Relaxed structures: Sc6SnGeS4

In Sc6SnGeS4, every S atom was replaced by O, Se or Te. Each began in the structure of Sc6SnGeS4, and the atoms and the lattice relaxed within its symmetry.

Sc6SnGeSe4 (C2/m), held on the lattice of Sc6SnGeS4, relaxed in r2SCAN:
{"group": "C2/m", "cell": {"a": 20.103, "b": 3.73, "c": 6.578, "beta": 108.81}, "sites": [["Ge", "2a", 0, 0, 0], ["Sc", "4i", 0.0822, 0.5, 0.2353], ["Sc", "4i", 0.087, 0, 0.7696], ["Sc", "4i", 0.2492, 0.5, 0.7405], ["Se", "4i", 0.166, 0, 0.4989], ["Se", "4i", 0.1713, 0.5, 0.0061], ["Sn", "2d", 0, 0.5, 0.5]]}
